Relaxed crystal structures

CaHfO3 (Pnma), relaxed in r2SCAN+rVV10:
{"group": "Pnma", "cell": {"a": 5.722, "b": 7.945, "c": 5.539}, "sites": [["Ca", "4c", 0.051, 0.25, 0.4868], ["Hf", "4a", 0, 0, 0], ["O", "4c", 0.4613, 0.25, 0.6049], ["O", "8d", 0.2008, 0.5555, 0.6981]]}

TbRhO3 (Pnma), relaxed in r2SCAN+rVV10:
{"group": "Pnma", "cell": {"a": 5.773, "b": 7.565, "c": 5.198}, "sites": [["Tb", "4c", 0.0855, 0.25, 0.4686], ["Rh", "4a", 0, 0, 0], ["O", "4c", 0.4517, 0.25, 0.6305], ["O", "8d", 0.1905, 0.5593, 0.6755]]}

PrLuO3 (Pnma), relaxed in r2SCAN+rVV10:
{"group": "Pnma", "cell": {"a": 5.994, "b": 8.305, "c": 5.743}, "sites": [["Pr", "4c", 0.0563, 0.25, 0.4822], ["Lu", "4a", 0, 0, 0], ["O", "4c", 0.4468, 0.25, 0.6246], ["O", "8d", 0.1964, 0.566, 0.6938]]}

CdSnO3 (Pnma), relaxed in r2SCAN+rVV10:
{"group": "Pnma", "cell": {"a": 5.586, "b": 7.877, "c": 5.46}, "sites": [["Cd", "4c", 0.047, 0.25, 0.488], ["Sn", "4a", 0, 0, 0], ["O", "4c", 0.4497, 0.25, 0.613], ["O", "8d", 0.1974, 0.5604, 0.6939]]}

CaSnO3 (Pnma), relaxed in r2SCAN+rVV10:
{"group": "Pnma", "cell": {"a": 5.671, "b": 7.872, "c": 5.496}, "sites": [["Ca", "4c", 0.0539, 0.25, 0.4856], ["Sn", "4a", 0, 0, 0], ["O", "4c", 0.4614, 0.25, 0.6041], ["O", "8d", 0.2009, 0.5544, 0.6973]]}
